Relaxed structures: Im-3m Na(100) on I4/mmm In(001)

5 cells of Na(100) on 8 of In(001), with [012] along [110]; the film is strained by +0.0% and +0.0% in the plane and +0.5% along its normal. The learned potential PET-MAD placed the film on the substrate, for up to three pairs of terminations. DFT then relaxed up to 6 Å on each side of the interface, with the rest of the substrate held and the rest of the film rigid, and the same atoms of each slab alone.

The interface (In40Na30), relaxed in r2SCAN+rVV10:
70
Lattice="6.614 6.614 0 -6.614 6.614 0 0 0 35.84" pbc="T T F"
In -3.306 3.306 7.107
In 0.001 3.306 7.107
In -6.613 6.613 7.107
In -3.306 6.613 7.107
In 0.001 6.613 7.107
In 3.308 6.613 7.107
In -3.306 9.92 7.107
In 0.001 9.92 7.107
In -1.652 4.955 9.465
In 1.654 4.955 9.465
In -4.959 8.262 9.465
In -1.652 8.262 9.465
In 1.654 8.262 9.465
In 4.961 8.262 9.465
In -1.652 11.569 9.465
In 1.654 11.569 9.465
In 0 0 11.821
In -3.307 3.307 11.821
In 0 3.307 11.821
In 3.307 3.307 11.821
In -3.307 6.614 11.821
In 0 6.614 11.821
In 3.307 6.614 11.821
In 0 9.921 11.821
In -1.674 4.982 14.145
In 4.949 4.965 14.142
In -1.683 8.284 14.148
In -1.663 1.663 14.158
In 1.642 1.664 14.151
In -4.98 4.981 14.151
In 1.638 4.967 14.161
In 1.634 8.29 14.173
In 0.001 3.286 16.403
In -3.325 3.378 16.398
In -0.073 6.638 16.382
In 3.323 6.584 16.379
In -0.062 9.966 16.43
In -6.592 6.61 16.454
In -3.361 6.655 16.482
In -3.314 9.885 16.461
Na 1.641 8.306 18.529
Na 1.606 4.989 18.607
Na 4.943 8.239 18.624
Na -1.651 4.96 18.715
Na 4.925 4.929 18.86
Na -1.647 8.201 18.892
Na 1.605 11.607 18.875
Na 1.623 1.757 19.005
Na 2.705 6.628 21.343
Na -2.991 3.164 21.366
Na 0.351 9.196 21.855
Na 6.129 7.069 22.012
Na -3.459 6.431 22.099
Na -2.923 10.022 22.111
Na 0.099 4.558 22.152
Na 1.566 2.091 24.494
Na -2.402 3.414 24.494
Na 2.889 6.059 24.494
Na -1.079 7.382 24.494
Na 0.243 11.35 24.494
Na 0.235 4.726 26.581
Na -3.733 6.049 26.581
Na 5.526 7.371 26.581
Na 1.558 8.694 26.581
Na -2.411 10.017 26.581
Na 1.56 2.083 28.698
Na -2.409 3.406 28.698
Na 2.883 6.052 28.698
Na -1.086 7.375 28.698
Na 0.237 11.343 28.698

The strained slab of Im-3m Na(100) alone (Na30), relaxed in r2SCAN+rVV10:
30
Lattice="6.614 6.614 0 -6.614 6.614 0 0 0 24" pbc="T T F"
Na 0.218 4.757 6.74
Na -3.746 6.087 6.739
Na 1.543 8.728 6.734
Na -2.425 10.057 6.735
Na 5.524 7.411 6.751
Na 1.552 2.123 8.906
Na -2.434 3.442 8.896
Na 2.857 6.087 8.895
Na -1.108 7.414 8.896
Na 0.222 11.367 8.9
Na 0.211 4.768 10.97
Na -3.753 6.084 10.972
Na 5.505 7.409 10.963
Na 1.539 8.726 10.976
Na -2.429 10.06 10.975
Na 1.539 2.122 13.062
Na -2.429 3.445 13.062
Na 2.862 6.09 13.062
Na -1.106 7.413 13.062
Na 0.217 11.381 13.062
Na 0.208 4.757 15.149
Na -3.76 6.08 15.149
Na 5.499 7.402 15.149
Na 1.531 8.725 15.149
Na -2.437 10.048 15.149
Na 1.533 2.115 17.265
Na -2.435 3.437 17.265
Na 2.856 6.083 17.265
Na -1.112 7.406 17.265
Na 0.21 11.374 17.265
